Relaxed structures from a DFT study of a free-standing (011) film of 8 cation layers cut from monoclinic (P21/c) ZrO2; with 2 H2O taken up on each face per 38 Å² cell

They can include metastable forms, forms that only their symmetry keeps from distorting, and reference structures, such as a clean host or a free molecule. Many lattices were held, and may come from another functional. Learned potentials proposed many of the starting structures, and made any amorphous part.

A film (8 H, 36 O and 16 Zr atoms), relaxed in r2SCAN+rVV10:
60
Lattice="5.1297 0 0 0.84 7.3948 0 0 0 31.9" pbc="T T F"
H 2.366 3.497 7.024
H 1.42 0.359 7.126
O 2.61 4.197 7.635
O 1.25 1.111 7.699
H 4.075 0.153 8.375
H 5.205 2.92 8.519
O 3.517 0.08 9.156
O 0.567 2.991 9.347
Zr 2.231 4.503 9.54
O 1.599 6.449 9.63
Zr 1.715 1.017 9.672
O 2.913 2.622 10.304
O 3.974 4.97 10.402
Zr 5.146 6.557 10.99
O 0.21 1.143 11.241
Zr 4.628 3.137 11.353
O 1.087 4.605 11.45
O 2.566 0.15 11.537
O 3.481 3.722 12.907
O 5.779 6.6 13.04
Zr 1.39 0.689 13.118
O 0.683 2.721 13.237
Zr 1.759 4.694 13.48
O 2.963 6.266 14.029
O 3.092 1.255 14.127
Zr 4.264 2.818 14.734
O 5.33 4.79 14.966
Zr 4.683 6.832 15.018
O 0.282 0.922 15.127
O 2.524 3.793 15.298
O 2.674 0.004 16.596
O 4.916 2.875 16.766
Zr 1.356 4.357 16.877
O 5.838 6.401 16.928
Zr 0.934 0.979 17.16
O 2.106 2.541 17.769
O 3.074 4.926 17.867
Zr 4.278 6.498 18.412
O 4.515 1.077 18.658
Zr 3.808 3.109 18.779
O 5.389 4.593 18.855
O 1.716 0.076 18.987
O 2.632 3.65 20.359
O 4.951 6.588 20.444
Zr 0.569 0.661 20.543
O 4.987 2.656 20.655
Zr 0.892 4.637 20.904
O 2.063 6.224 21.493
O 2.284 1.178 21.593
Zr 3.483 2.784 22.226
O 4.439 4.746 22.264
Zr 3.808 6.692 22.353
O 4.631 0.809 22.548
O 1.681 3.72 22.742
H 5.124 0.879 23.375
H 1.118 3.643 23.518
O 3.961 2.695 24.195
O 3.43 6.991 24.26
H 3.792 3.449 24.767
H 2.834 0.292 24.876

A film (8 H, 36 O and 16 Zr atoms), relaxed in r2SCAN+rVV10:
60
Lattice="5.1297 0 0 0.84 7.3948 0 0 0 32.1" pbc="T T F"
H 2.505 5.108 7.009
O 2.796 4.762 7.852
O 0.427 1.022 8.018
H 5.29 1.955 7.973
H 4.724 0.549 8.316
H 3.911 6.607 8.617
O 3.343 0.013 9.097
O 0.748 3.014 9.634
Zr 2.203 4.482 9.725
Zr 1.697 1.107 9.942
O 1.562 6.498 9.855
O 3.128 2.594 10.256
O 3.931 5.033 10.669
Zr 5.149 6.58 11.191
O 0.201 1.145 11.434
Zr 4.702 3.18 11.457
O 2.612 0.323 11.702
O 1.114 4.672 11.653
O 3.478 3.66 13.052
O 5.795 6.631 13.224
Zr 1.401 0.715 13.319
O 0.716 2.736 13.404
Zr 1.805 4.701 13.654
O 3.024 6.273 14.128
O 3.081 1.264 14.373
Zr 4.285 2.827 14.885
O 5.365 4.793 15.13
Zr 4.704 6.833 15.198
O 0.302 0.917 15.299
O 2.582 3.849 15.477
O 3.507 7.341 16.769
O 4.944 2.873 16.932
Zr 1.378 4.351 17.047
O 5.853 6.393 17.107
Zr 0.954 0.973 17.336
O 2.146 2.526 17.905
O 3.078 4.915 18.08
Zr 4.296 6.481 18.59
O 4.538 1.062 18.825
Zr 3.829 3.093 18.951
O 5.408 4.572 19.03
O 1.75 0.09 19.167
O 2.641 3.599 20.531
O 4.972 6.572 20.621
Zr 0.59 0.639 20.72
O 5.005 2.629 20.832
Zr 0.915 4.61 21.078
O 2.093 6.193 21.65
O 2.293 1.148 21.796
Zr 3.501 2.753 22.399
O 4.459 4.717 22.428
Zr 3.828 6.661 22.533
O 4.648 0.775 22.729
O 1.707 3.705 22.919
H 5.138 0.857 23.557
H 1.139 3.614 23.69
O 3.997 2.678 24.364
O 3.444 6.924 24.444
H 3.829 3.437 24.931
H 2.831 0.2 25.091

A film (8 H, 36 O and 16 Zr atoms), relaxed in r2SCAN+rVV10:
60
Lattice="5.1297 0 0 0.84 7.3948 0 0 0 32" pbc="T T F"
H 2.674 4.979 6.998
H 1.573 1.72 7.178
O 2.664 4.359 7.729
O 1.335 1.005 7.775
H 3.988 0.023 8.446
H 5.142 2.974 8.661
O 3.547 0.095 9.297
O 0.57 3.016 9.447
Zr 1.712 1.005 9.749
Zr 2.236 4.507 9.655
O 1.609 6.452 9.759
O 2.929 2.625 10.355
O 3.961 4.979 10.551
Zr 5.149 6.567 11.119
O 0.226 1.152 11.348
Zr 4.632 3.138 11.468
O 1.085 4.606 11.572
O 2.592 0.187 11.658
O 3.468 3.69 13.017
Zr 1.401 0.694 13.228
O 5.79 6.61 13.16
O 0.682 2.721 13.357
Zr 1.765 4.695 13.599
O 2.982 6.261 14.123
O 3.087 1.255 14.269
Zr 4.27 2.813 14.854
O 5.336 4.788 15.079
Zr 4.687 6.832 15.14
O 0.287 0.918 15.25
O 2.538 3.807 15.417
O 3.512 7.379 16.717
O 4.924 2.874 16.886
Zr 1.363 4.353 16.995
O 5.842 6.395 17.05
Zr 0.939 0.975 17.28
O 2.118 2.534 17.878
O 3.076 4.92 17.999
Zr 4.284 6.49 18.535
O 4.522 1.069 18.777
Zr 3.814 3.101 18.901
O 5.394 4.584 18.976
O 1.726 0.076 19.11
O 2.635 3.632 20.48
O 4.958 6.58 20.567
Zr 0.577 0.651 20.665
O 4.994 2.645 20.777
Zr 0.899 4.626 21.024
O 2.074 6.212 21.608
O 2.29 1.165 21.721
Zr 3.49 2.771 22.346
O 4.447 4.734 22.384
Zr 3.815 6.679 22.478
O 4.638 0.796 22.672
O 1.69 3.713 22.861
H 5.13 0.868 23.5
H 1.135 3.645 23.644
O 3.955 2.681 24.319
O 3.435 6.974 24.385
H 3.783 3.434 24.891
H 2.833 0.276 25.002
